Relaxed structures from a DFT study of these cases:
- the reaction O-H* + Hf(NMe2)4 → O-Hf(NMe2)3* + HNMe2 (Hf(NMe2)4 = tetrakis(dimethylamido)hafnium) at a full inhibitor layer of butanethiol (bound by BuSH + OH* → C4H9S* + H2O; 3.3 per nm²) on amorphous HfO2 with 6.7 OH per nm²
- the reaction Hf(NMe2)4 → HfC8H24N4(H)* (in which the surface's O-H bond parts, with what it took from the surface in brackets; Hf(NMe2)4 = tetrakis(dimethylamido)hafnium) at a full inhibitor layer of butanethiol (bound by BuSH + OH* → C4H9S* + H2O; 3.3 per nm²) on amorphous HfO2 with 6.7 OH per nm²
- tetrakis(dimethylamido)hafnium adsorbed on a full inhibitor layer of butanethiol (bound by BuSH + OH* → C4H9S* + H2O; 3.3 per nm²), less one molecule per cell, on amorphous HfO2 with 6.7 OH per nm²
- the reaction [C4H9S]* + Hf(NMe2)4 → NMe2* + [C4H9S]Hf(NMe2)3 (Hf(NMe2)4 = tetrakis(dimethylamido)hafnium) at a full inhibitor layer of butanethiol (bound by BuSH + OH* → C4H9S* + H2O; 3.3 per nm²) on amorphous HfO2 with 6.7 OH per nm²
- tetrakis(dimethylamido)hafnium adsorbed on a full inhibitor layer of butanethiol (bound by BuSH + OH* → C4H9S* + H2O; 3.3 per nm²) on amorphous HfO2 with 6.7 OH per nm²
- the reaction [C4H9S]* + Hf(NMe2)4 → NMe2* + [C4H9S]Hf(NMe2)3 (Hf(NMe2)4 = tetrakis(dimethylamido)hafnium) at a full inhibitor layer of butanethiol (bound by BuSH + OH* → C4H9S* + H2O; 3.3 per nm²), less one molecule per cell, on amorphous HfO2 with 6.7 OH per nm²
- the reaction Hf(NMe2)4 → HfC8H24N4(H)* (in which the surface's O-H bond parts, with what it took from the surface in brackets; Hf(NMe2)4 = tetrakis(dimethylamido)hafnium) at a full inhibitor layer of butanethiol (bound by BuSH + OH* → C4H9S* + H2O; 3.3 per nm²), less one molecule per cell, on amorphous HfO2 with 6.7 OH per nm²
- the reaction O-H* + Hf(NMe2)4 → O-Hf(NMe2)3* + HNMe2 (Hf(NMe2)4 = tetrakis(dimethylamido)hafnium) at a full inhibitor layer of butanethiol (bound by BuSH + OH* → C4H9S* + H2O; 3.3 per nm²), less one molecule per cell, on amorphous HfO2 with 6.7 OH per nm²

They can include metastable forms and reference structures, such as a clean host or a free molecule. Learned potentials proposed many of the starting structures, and made any amorphous part.

A slab (C12H38Hf28O60S3), relaxed in r2SCAN+rVV10 with the first 49 atoms held:
141
Lattice="11.0452 0 0 -0.3012 10.8186 0 0 0 30" pbc="T T F"
H 3.936 6.808 6
O 4.147 7.473 6.655
H 0.503 1.544 7.021
H 2.618 3.776 7.005
O 1.034 0.885 7.479
O 1.971 3.436 7.627
H 6.892 8.544 7.691
O 1.544 9.102 7.87
O 9.528 8.735 8.066
Hf 3.057 7.979 8.209
H 4.377 10.627 8.22
O 2.018 6.307 8.3
O 4.565 9.685 8.312
O 6.901 8.257 8.61
Hf -0.088 9.996 8.559
O 10.165 4.413 8.75
Hf 2.333 1.742 8.914
O 4.261 1.958 8.916
Hf 1.026 4.792 8.981
H 6.879 6.044 8.958
O 9.872 0.572 9.287
O 6.962 5.309 9.578
O 7.571 2.533 9.751
Hf 8.725 8.243 9.782
O 1.72 0.124 9.932
Hf 5.617 9.168 10.042
O 1.548 3.061 10.13
Hf 8.717 4.309 10.109
O 3.958 7.954 10.117
Hf 5.618 2.347 10.356
O 9.403 6.454 10.389
O 10.53 9.066 10.431
O 5.564 0.263 10.567
Hf 8.797 1.012 10.78
O 7.66 9.826 10.836
O 0.983 5.385 10.872
O 5.046 4.194 10.951
O 6.887 7.56 10.973
O 9.74 2.813 11.216
Hf 6.206 5.764 11.69
O 1.466 8.172 11.661
Hf 0.733 10.249 11.7
Hf -0.152 6.857 11.828
Hf 0.517 3.438 11.92
O 7.726 4.499 11.956
O 4.279 2.079 12.061
O 6.846 1.814 12.203
Hf 3.387 7.977 12.179
O 5.192 9.052 12.168
O 9.965 0.19 12.264
O 1.003 1.5 12.36
O 4.176 6.15 12.361
O 10.283 5.031 12.609
O 2.802 10.186 12.59
Hf 5.131 0.316 12.683
Hf 7.376 8.714 12.734
Hf 4.024 3.96 12.802
O 9.397 8.112 12.799
O 2.04 4.129 13.188
O 6.81 6.877 13.395
O 6.66 10.448 13.537
Hf 7.379 3.182 13.598
O 5.775 4.389 13.612
O 0.424 9.897 13.711
O 0.398 6.846 13.91
Hf 10.776 1.073 13.995
O 8.839 1.797 14.291
O -0.027 3.143 14.269
O 3.04 8.063 14.266
O 3.796 2.77 14.538
O 4.419 0.151 14.647
Hf 10.285 5.129 14.591
Hf 10.132 8.607 14.742
Hf 2.225 10.085 14.741
O 8.281 4.754 14.799
O 7.898 8.705 14.91
O 6.461 1.917 15.038
O 1.576 1.163 15.056
Hf 1.935 3.316 15.148
H 4.875 7.423 15.126
Hf 7.877 0.249 15.153
Hf 7.502 6.66 15.267
O 3.294 5.203 15.423
Hf 1.894 6.826 15.42
O 9.577 10.534 15.355
O 9.521 6.831 15.618
O 5.459 7.017 15.792
O 0.914 8.597 15.822
O 0.822 5.03 15.86
Hf 4.634 1.705 15.999
O 5.377 3.574 16.849
H 6.341 3.572 16.842
O 2.873 2.695 16.944
H 8.253 3.595 16.895
Hf 4.509 5.483 16.932
O 3.031 7.114 17.17
S 3.066 10.435 17.236
S 6.74 0.447 17.413
H 1.135 0.465 17.387
H 3.161 8.045 17.431
H 3.012 3.29 17.707
H 10.567 3.525 17.687
H 5.544 9.05 17.668
H 9.765 1.963 17.831
S 7.043 6.139 17.763
C 8.435 3.641 17.975
C 1.821 0.048 18.128
H 9.314 5.61 18.114
H 0.913 8.811 18.149
C 9.791 2.979 18.241
H 7.209 9.152 18.244
C 6.239 9.652 18.256
H 9.939 10.249 18.338
C 8.401 5.095 18.428
H 7.646 3.071 18.474
O 3.579 4.829 18.571
H 2.072 0.844 18.831
C 0.898 9.667 18.828
H 2.914 5.359 19.017
H 9.805 7.886 19.136
C 10.495 9.938 19.231
H 8.331 5.169 19.514
C 10.169 2.921 19.715
H 4.663 7.968 19.734
H 1.492 9.395 19.709
C 5.731 9.831 19.675
H 4.828 10.451 19.655
C 9.827 8.716 19.849
H 0.08 2.412 19.853
H 10.45 10.781 19.929
H 10.265 3.918 20.148
H 8.796 8.926 20.144
H 9.413 2.377 20.288
H 6.307 7.857 20.319
C 5.416 8.493 20.336
H 6.477 10.378 20.264
H 10.366 8.377 20.737
C 4.912 8.655 21.763
H 4.001 9.258 21.792
H 4.688 7.689 22.219
H 5.657 9.154 22.387

A slab (C20H62Hf29N4O60S3), relaxed in r2SCAN+rVV10 with the first 49 atoms held:
178
Lattice="11.0452 0 0 -0.3012 10.8186 0 0 0 32.5" pbc="T T F"
H 3.936 6.808 6
O 4.147 7.473 6.655
H 0.503 1.544 7.021
H 2.618 3.776 7.005
O 1.034 0.885 7.479
O 1.971 3.436 7.627
H 6.892 8.544 7.691
O 1.544 9.102 7.869
O 9.528 8.735 8.066
Hf 3.057 7.979 8.209
H 4.377 10.627 8.22
O 2.018 6.307 8.3
O 4.565 9.685 8.312
O 6.901 8.257 8.61
Hf -0.088 9.996 8.559
O 10.165 4.413 8.75
Hf 2.333 1.742 8.914
O 4.261 1.958 8.916
Hf 1.026 4.792 8.981
H 6.879 6.044 8.958
O 9.872 0.572 9.287
O 6.962 5.309 9.578
O 7.571 2.533 9.751
Hf 8.725 8.243 9.782
O 1.72 0.124 9.932
Hf 5.617 9.168 10.042
O 1.548 3.061 10.13
Hf 8.717 4.309 10.109
O 3.958 7.954 10.117
Hf 5.618 2.347 10.356
O 9.403 6.454 10.389
O 10.53 9.066 10.431
O 5.564 0.263 10.567
Hf 8.797 1.012 10.78
O 7.66 9.826 10.836
O 0.983 5.385 10.872
O 5.046 4.194 10.951
O 6.887 7.56 10.973
O 9.74 2.813 11.216
Hf 6.206 5.764 11.69
O 1.466 8.172 11.661
Hf 0.733 10.249 11.7
Hf -0.152 6.857 11.828
Hf 0.517 3.438 11.92
O 7.726 4.499 11.956
O 4.279 2.079 12.061
O 6.846 1.814 12.203
Hf 3.387 7.977 12.179
O 5.192 9.052 12.168
O 9.976 0.194 12.257
O 1.011 1.507 12.358
O 4.177 6.149 12.36
O 10.281 5.031 12.611
O 2.802 10.187 12.585
Hf 5.135 0.315 12.678
Hf 7.375 8.709 12.737
Hf 4.024 3.959 12.802
O 9.394 8.116 12.795
O 2.04 4.144 13.199
O 6.807 6.868 13.405
O 6.668 10.45 13.52
Hf 7.391 3.184 13.587
O 5.776 4.38 13.605
O 0.429 9.901 13.707
O 0.391 6.849 13.914
Hf 10.79 1.081 13.995
O 8.853 1.802 14.275
O -0.018 3.154 14.277
O 3.034 8.072 14.265
O 3.786 2.783 14.549
O 4.425 0.162 14.636
Hf 10.267 5.138 14.598
Hf 10.134 8.605 14.741
Hf 2.228 10.09 14.73
O 8.265 4.746 14.822
O 7.885 8.71 14.915
O 6.48 1.921 15.031
Hf 7.896 0.244 15.132
O 1.578 1.176 15.057
Hf 1.935 3.358 15.16
H 4.864 7.436 15.235
Hf 7.474 6.659 15.283
O 9.587 10.535 15.348
Hf 1.898 6.825 15.425
O 3.25 5.212 15.491
O 9.5 6.839 15.608
O 0.907 8.608 15.822
O 0.782 5.04 15.886
O 5.46 7.011 15.877
Hf 4.658 1.719 15.987
H 6.335 3.633 16.512
O 5.407 3.595 16.766
O 2.96 2.778 16.945
H 8.056 3.852 17.064
Hf 4.474 5.465 17.062
O 3.003 7.152 17.173
S 3.053 10.476 17.231
H 1.21 0.719 17.26
S 6.775 0.414 17.377
H 3.108 8.084 17.437
H 10.121 2.779 17.632
H 5.606 8.998 17.638
S 7.067 5.933 17.768
H 2.84 2.855 17.901
C 1.816 0.247 18.034
C 7.966 4.362 18.028
H 9.924 5.252 17.974
H 0.57 9.162 18.017
H 7.301 9.112 18.13
C 6.326 9.599 18.198
H 10.17 0.071 18.475
C 10.069 3.2 18.647
H 1.062 3.91 18.602
C 9.357 4.547 18.593
H 2.129 1.012 18.74
H 7.363 3.733 18.685
H 1.178 6.003 18.71
C 0.746 9.968 18.733
O 3.85 5.058 18.853
H 4.733 1.402 19.014
H 9.463 2.495 19.227
C 0.418 3.296 19.236
H 0.879 2.318 19.337
H 5.314 3.043 19.279
H 0.675 7.585 19.311
H 9.442 8.53 19.256
C 10.456 10.454 19.292
H 1.361 9.561 19.544
H 9.292 4.982 19.597
C 1.004 6.592 19.607
C 5.907 9.769 19.644
H 4.913 10.222 19.678
C 4.872 2.179 19.78
H 2.956 7.019 19.768
H 10.929 0.442 20.014
H 5.139 7.784 20.013
C 9.659 9.34 19.959
H 6.585 10.479 20.131
H 0.395 3.742 20.233
H 6.328 5.04 20.156
H 0.213 6.129 20.191
H 6.848 7.947 20.309
H 8.707 9.71 20.344
H 3.051 0.492 20.428
N 3.616 2.526 20.415
N 2.247 6.64 20.394
C 5.892 8.467 20.428
H 5.612 1.779 20.493
Hf 3.411 4.566 20.777
H 10.209 8.906 20.799
C 3.066 1.373 21.087
C 6.393 5.053 21.244
H 1.89 8.542 21.302
H 2.043 1.564 21.418
H 7.004 5.926 21.52
H 6.941 4.156 21.575
C 2.14 7.511 21.575
N 5.07 5.137 21.833
H 0.17 5.304 21.873
C 5.614 8.729 21.901
H 3.657 1.076 21.972
H 4.704 9.323 22.026
H 3.088 7.503 22.111
H 1.366 7.128 22.237
N 1.994 4.332 22.29
H 6.434 9.295 22.353
H 5.493 7.801 22.458
C 0.632 4.665 22.624
H 0.004 3.763 22.717
H 3.536 3.139 23.121
C 2.517 3.471 23.341
C 5.169 5.272 23.273
H 1.903 2.568 23.473
H 5.853 6.089 23.543
H 0.564 5.191 23.591
H 4.197 5.489 23.715
H 5.567 4.363 23.752
H 2.543 3.99 24.312

A slab (C18H55Hf29N3O60S3), relaxed in r2SCAN+rVV10 with the first 49 atoms held:
168
Lattice="11.0452 0 0 -0.3012 10.8186 0 0 0 32.5" pbc="T T F"
H 3.936 6.808 6
O 4.147 7.473 6.655
H 0.503 1.544 7.021
H 2.618 3.776 7.005
O 1.034 0.885 7.479
O 1.971 3.436 7.627
H 6.892 8.544 7.691
O 1.544 9.102 7.869
O 9.528 8.735 8.066
Hf 3.057 7.979 8.209
H 4.377 10.627 8.22
O 2.018 6.307 8.3
O 4.565 9.685 8.312
O 6.901 8.257 8.61
Hf -0.088 9.996 8.559
O 10.165 4.413 8.75
Hf 2.333 1.742 8.914
O 4.261 1.958 8.916
Hf 1.026 4.792 8.981
H 6.879 6.044 8.958
O 9.872 0.572 9.287
O 6.962 5.309 9.578
O 7.571 2.533 9.751
Hf 8.725 8.243 9.782
O 1.72 0.124 9.932
Hf 5.617 9.168 10.042
O 1.548 3.061 10.13
Hf 8.717 4.309 10.109
O 3.958 7.954 10.117
Hf 5.618 2.347 10.356
O 9.403 6.454 10.389
O 10.53 9.066 10.431
O 5.564 0.263 10.567
Hf 8.797 1.012 10.78
O 7.66 9.826 10.836
O 0.983 5.385 10.872
O 5.046 4.194 10.951
O 6.887 7.56 10.973
O 9.74 2.813 11.216
Hf 6.206 5.764 11.69
O 1.466 8.172 11.661
Hf 0.733 10.249 11.7
Hf -0.152 6.857 11.828
Hf 0.517 3.438 11.92
O 7.726 4.499 11.956
O 4.279 2.079 12.061
O 6.846 1.814 12.203
Hf 3.387 7.977 12.179
O 5.192 9.052 12.168
O 9.973 0.19 12.259
O 1.01 1.502 12.36
O 4.179 6.15 12.359
O 10.276 5.033 12.605
O 2.804 10.187 12.592
Hf 5.128 0.313 12.684
Hf 7.375 8.711 12.736
Hf 4.031 3.962 12.804
O 9.396 8.12 12.799
O 2.044 4.134 13.18
O 6.81 6.869 13.4
O 6.666 10.448 13.528
Hf 7.391 3.179 13.586
O 5.782 4.381 13.612
O 0.431 9.903 13.714
O 0.392 6.847 13.909
Hf 10.782 1.076 13.994
O -0.026 3.151 14.246
O 8.846 1.795 14.291
O 3.036 8.073 14.268
O 3.79 2.771 14.543
Hf 10.267 5.134 14.589
O 4.423 0.141 14.654
Hf 10.135 8.606 14.743
Hf 2.224 10.078 14.75
O 8.268 4.74 14.824
O 7.883 8.705 14.919
O 6.466 1.899 15.013
Hf 7.883 0.242 15.147
O 1.564 1.182 15.073
Hf 1.927 3.345 15.126
H 4.851 7.402 15.192
Hf 7.483 6.655 15.274
O 3.269 5.212 15.409
Hf 1.898 6.809 15.413
O 9.58 10.531 15.351
O 9.507 6.834 15.6
O 5.447 6.986 15.841
O 0.917 8.603 15.823
O 0.793 5.02 15.859
Hf 4.654 1.71 15.984
H 6.394 3.581 16.568
O 5.453 3.559 16.772
O 2.984 2.87 16.933
Hf 4.505 5.425 16.984
H 8.11 3.877 17.194
O 2.975 7.033 17.18
H 1.105 0.581 17.322
S 3.03 10.509 17.265
S 6.756 0.444 17.413
H 3.028 7.882 17.641
H 5.634 9.005 17.605
H 10.326 3.036 17.729
S 7.057 5.977 17.744
H 2.622 2.703 17.809
H 9.923 5.49 17.877
C 1.765 0.174 18.091
C 8.037 4.478 18.106
H 0.733 8.98 18.152
H 7.292 9.158 18.205
C 6.3 9.619 18.215
H 9.849 10.533 18.416
H 1.163 4.488 18.537
C 9.44 4.802 18.581
C 10.273 3.533 18.709
H 2 0.973 18.8
C 0.796 9.841 18.823
H 7.487 3.898 18.851
O 4.064 5.088 18.857
C 0.626 3.823 19.221
H 9.625 8.209 19.346
C 10.437 10.221 19.288
H 9.765 2.825 19.374
H 1.208 2.909 19.351
H 9.396 5.322 19.544
C 5.773 9.748 19.631
H 4.79 10.222 19.592
H 5.024 7.733 19.736
H 1.41 9.544 19.682
H 10.793 0.277 19.948
H 1.819 6.7 19.872
H 4.967 2.049 19.979
C 9.733 9.076 20.005
H 3.657 0.874 20.093
H 0.593 4.309 20.199
H 6.426 10.416 20.206
H 6.65 7.925 20.35
C 5.665 8.399 20.33
H 8.735 9.367 20.34
H 6.895 5.73 20.438
C 4.178 1.672 20.642
Hf 3.923 4.641 20.735
H 10.299 8.755 20.883
N 3.273 2.727 21.046
C 1.707 6.788 20.956
H 0.648 6.605 21.199
H 1.923 7.831 21.235
H 1.587 1.476 21.322
H 7.763 4.498 21.373
C 6.953 5.245 21.414
H 4.675 1.195 21.503
N 2.585 5.867 21.646
C 5.113 8.52 21.743
H 4.112 8.962 21.735
N 5.692 4.635 21.762
C 2.196 2.222 21.861
H 7.259 6.008 22.148
H 1.533 3.032 22.169
H 5.041 7.542 22.226
H 5.751 9.159 22.359
H 2.57 1.722 22.77
H 6.574 3.182 23.024
C 5.777 3.942 23.033
C 2.497 6.017 23.082
H 4.838 3.427 23.261
H 1.482 5.805 23.448
H 2.755 7.038 23.403
H 3.182 5.33 23.588
H 5.995 4.631 23.863

A slab (C12H38Hf28O60S3), relaxed in r2SCAN+rVV10 with the first 49 atoms held:
141
Lattice="11.0452 0 0 -0.3012 10.8186 0 0 0 30" pbc="T T F"
H 3.936 6.808 6
O 4.147 7.473 6.655
H 0.503 1.544 7.021
H 2.618 3.776 7.005
O 1.034 0.885 7.479
O 1.971 3.436 7.627
H 6.892 8.544 7.691
O 1.544 9.102 7.87
O 9.528 8.735 8.066
Hf 3.057 7.979 8.209
H 4.377 10.627 8.22
O 2.018 6.307 8.3
O 4.565 9.685 8.312
O 6.901 8.257 8.61
Hf -0.088 9.996 8.559
O 10.165 4.413 8.75
Hf 2.333 1.742 8.914
O 4.261 1.958 8.916
Hf 1.026 4.792 8.981
H 6.879 6.044 8.958
O 9.872 0.572 9.287
O 6.962 5.309 9.578
O 7.571 2.533 9.751
Hf 8.725 8.243 9.782
O 1.72 0.124 9.932
Hf 5.617 9.168 10.042
O 1.548 3.061 10.13
Hf 8.717 4.309 10.109
O 3.958 7.954 10.117
Hf 5.618 2.347 10.356
O 9.403 6.454 10.389
O 10.53 9.066 10.431
O 5.564 0.263 10.567
Hf 8.797 1.012 10.78
O 7.66 9.826 10.836
O 0.983 5.385 10.872
O 5.046 4.194 10.951
O 6.887 7.56 10.973
O 9.74 2.813 11.216
Hf 6.206 5.764 11.69
O 1.466 8.172 11.661
Hf 0.733 10.249 11.7
Hf -0.152 6.857 11.828
Hf 0.517 3.438 11.92
O 7.726 4.499 11.956
O 4.279 2.079 12.061
O 6.846 1.814 12.203
Hf 3.387 7.977 12.179
O 5.192 9.052 12.168
O 9.974 0.194 12.257
O 1.013 1.502 12.363
O 4.182 6.152 12.362
O 10.28 5.031 12.608
O 2.802 10.185 12.595
Hf 5.139 0.316 12.681
Hf 7.379 8.711 12.74
Hf 4.028 3.96 12.8
O 9.395 8.122 12.798
O 2.044 4.135 13.185
O 6.827 6.866 13.397
O 6.667 10.451 13.537
Hf 7.391 3.187 13.585
O 5.78 4.385 13.602
O 0.423 9.896 13.711
O 0.38 6.852 13.913
Hf 10.783 1.074 13.997
O 8.846 1.796 14.289
O -0.022 3.147 14.254
O 3.022 8.058 14.259
O 3.799 2.792 14.549
O 4.426 0.161 14.644
Hf 10.262 5.134 14.594
Hf 10.128 8.604 14.749
Hf 2.222 10.083 14.736
O 8.258 4.744 14.818
O 7.884 8.701 14.921
O 6.472 1.927 15.019
O 1.559 1.162 15.085
Hf 1.929 3.345 15.138
H 4.848 7.332 15.079
Hf 7.884 0.251 15.156
Hf 7.479 6.646 15.28
Hf 1.882 6.818 15.422
O 9.576 10.535 15.355
O 3.24 5.19 15.458
O 9.502 6.831 15.611
O 5.432 6.963 15.765
O 0.908 8.607 15.833
O 0.784 5.029 15.857
Hf 4.671 1.72 15.98
H 6.363 3.661 16.628
O 5.421 3.605 16.828
O 2.953 2.751 16.938
Hf 4.467 5.49 17.013
H 8.632 3.75 17.154
O 3.004 7.095 17.16
S 3.149 10.404 17.193
S 6.773 0.504 17.432
H 10.674 2.158 17.411
H 3.128 7.988 17.518
H 1.17 0.204 17.592
H 2.466 2.322 17.647
H 5.582 9.099 17.618
H 9.663 5.02 17.805
S 6.916 6.184 17.803
C 8.945 4.239 18.085
H 0.553 3.477 18.162
C 6.241 9.697 18.249
C 1.684 10.698 18.241
H 7.213 9.205 18.282
H 9.82 10.483 18.271
C 10.891 2.665 18.36
H 1.148 8.628 18.355
H 9.678 8.741 18.504
C 7.748 4.873 18.766
H 2.23 0.694 18.931
O 3.874 5.14 18.858
H 0.323 1.939 19.018
C 9.621 3.217 18.988
H 6.992 4.119 18.997
C 1.303 9.462 19.044
C 9.807 9.694 19.027
H 8.922 2.401 19.201
H 4.185 4.425 19.415
H 4.619 7.961 19.609
C 5.656 9.848 19.643
H 4.75 10.46 19.584
H 8.054 5.339 19.705
H 2.14 9.193 19.696
H 8.927 9.856 19.653
H 9.867 3.686 19.947
C 0.034 9.672 19.869
H 6.217 7.875 20.298
C 5.317 8.497 20.263
H 6.361 10.392 20.282
H 0.118 10.601 20.445
H -0.04 8.866 20.605
H 3.818 9.251 21.638
C 4.715 8.626 21.654
H 4.432 7.65 22.053
H 5.422 9.083 22.351

A slab (C20H62Hf29N4O60S3), relaxed in r2SCAN+rVV10 with the first 49 atoms held:
178
Lattice="11.0452 0 0 -0.3012 10.8186 0 0 0 32.5" pbc="T T F"
H 3.936 6.808 6
O 4.147 7.473 6.655
H 0.503 1.544 7.021
H 2.618 3.776 7.005
O 1.034 0.885 7.479
O 1.971 3.436 7.627
H 6.892 8.544 7.691
O 1.544 9.102 7.869
O 9.528 8.735 8.066
Hf 3.057 7.979 8.209
H 4.377 10.627 8.22
O 2.018 6.307 8.3
O 4.565 9.685 8.312
O 6.901 8.257 8.61
Hf -0.088 9.996 8.559
O 10.165 4.413 8.75
Hf 2.333 1.742 8.914
O 4.261 1.958 8.916
Hf 1.026 4.792 8.981
H 6.879 6.044 8.958
O 9.872 0.572 9.287
O 6.962 5.309 9.578
O 7.571 2.533 9.751
Hf 8.725 8.243 9.782
O 1.72 0.124 9.932
Hf 5.617 9.168 10.042
O 1.548 3.061 10.13
Hf 8.717 4.309 10.109
O 3.958 7.954 10.117
Hf 5.618 2.347 10.356
O 9.403 6.454 10.389
O 10.53 9.066 10.431
O 5.564 0.263 10.567
Hf 8.797 1.012 10.78
O 7.66 9.826 10.836
O 0.983 5.385 10.872
O 5.046 4.194 10.951
O 6.887 7.56 10.973
O 9.74 2.813 11.216
Hf 6.206 5.764 11.69
O 1.466 8.172 11.661
Hf 0.733 10.249 11.7
Hf -0.152 6.857 11.828
Hf 0.517 3.438 11.92
O 7.726 4.499 11.956
O 4.279 2.079 12.061
O 6.846 1.814 12.203
Hf 3.387 7.977 12.179
O 5.192 9.052 12.168
O 9.975 0.193 12.257
O 1.014 1.503 12.359
O 4.176 6.149 12.358
O 10.274 5.032 12.596
O 2.803 10.183 12.593
Hf 5.126 0.312 12.681
Hf 7.37 8.711 12.738
Hf 4.029 3.962 12.795
O 9.389 8.116 12.795
O 2.049 4.157 13.188
O 6.793 6.874 13.406
O 6.66 10.453 13.527
Hf 7.384 3.182 13.592
O 5.776 4.387 13.605
O 0.427 9.899 13.708
O 0.389 6.847 13.907
Hf 10.782 1.079 13.992
O -0.022 3.153 14.237
O 8.844 1.799 14.288
O 3.035 8.06 14.269
O 3.799 2.794 14.545
Hf 10.257 5.138 14.579
O 4.414 0.148 14.652
Hf 10.133 8.601 14.739
Hf 2.215 10.071 14.744
O 8.259 4.744 14.816
O 7.878 8.709 14.915
O 6.465 1.927 15.043
Hf 7.886 0.24 15.142
O 1.561 1.172 15.068
Hf 1.929 3.359 15.133
Hf 7.471 6.658 15.281
H 4.855 7.423 15.276
O 9.579 10.53 15.345
Hf 1.903 6.8 15.426
O 3.248 5.183 15.553
O 9.496 6.836 15.594
O 0.909 8.594 15.816
O 0.771 5.026 15.851
O 5.461 6.998 15.909
Hf 4.636 1.712 15.982
H 6.313 3.605 16.623
O 2.916 2.773 16.934
O 5.386 3.553 16.887
H 8.233 3.905 17.126
Hf 4.491 5.489 17.132
O 2.979 7.102 17.182
H 1.107 0.599 17.348
S 3.012 10.473 17.261
S 6.748 0.391 17.387
H 2.41 2.299 17.601
H 3.012 7.973 17.606
H 5.49 9.018 17.625
H 10.493 3.073 17.739
H 10.035 5.538 17.798
S 7.117 5.952 17.759
C 1.754 0.144 18.104
C 8.171 4.485 18.053
H 0.67 8.969 18.084
H 7.179 9.045 18.154
C 6.227 9.578 18.203
H 9.807 10.545 18.369
H 1.328 4.555 18.458
C 9.567 4.857 18.516
C 10.431 3.614 18.695
H 7.687 3.861 18.804
C 0.739 9.806 18.783
H 2.011 0.896 18.859
H 4.633 1.398 18.959
O 4.092 5.206 19.002
H 5.741 3.427 19.148
C 0.775 3.969 19.195
H 9.555 8.19 19.222
C 10.38 10.199 19.238
H 3.498 2.677 19.423
H 9.94 2.927 19.395
H 1.353 3.073 19.435
H 9.505 5.402 19.465
H 2.351 6.927 19.57
H 1.327 9.47 19.641
C 5.767 9.775 19.634
H 4.943 10.489 19.641
C 4.368 2.105 19.75
H 4.448 8.087 19.74
H 10.739 0.231 19.928
C 9.656 9.036 19.909
H 7.121 1.709 19.962
N 5.458 3.04 20.047
H 0.722 4.567 20.107
H 8.653 9.32 20.236
H 6.575 10.227 20.219
H 6.068 7.75 20.318
C 5.281 8.508 20.315
H 7.265 5.542 20.454
H 0.888 6.888 20.568
C 1.981 7.042 20.59
H 4.106 1.553 20.652
C 6.614 2.376 20.666
H 10.206 8.686 20.785
H 2.138 8.086 20.908
H 7.317 3.127 21.028
Hf 4.235 4.896 21.01
H 6.275 1.789 21.518
C 7.217 5.752 21.526
N 2.636 6.123 21.488
H 7.546 6.797 21.66
C 4.822 8.813 21.735
H 4.075 9.612 21.733
H 1.489 3.609 21.863
H 2.072 1.937 22.009
H 7.965 5.122 22.037
N 5.888 5.531 22.038
H 4.379 7.935 22.204
N 3.524 3.46 22.337
C 2.171 2.963 22.414
H 5.66 9.15 22.352
H 0.97 6.082 22.791
C 2.059 6.255 22.81
H 4.413 1.628 22.972
C 4.377 2.704 23.227
H 5.399 3.087 23.212
H 2.208 7.268 23.22
C 5.813 5.859 23.448
H 1.821 2.916 23.458
H 2.5 5.536 23.501
H 6.074 6.911 23.638
H 4.806 5.689 23.835
H 6.506 5.24 24.039
H 4.014 2.757 24.266
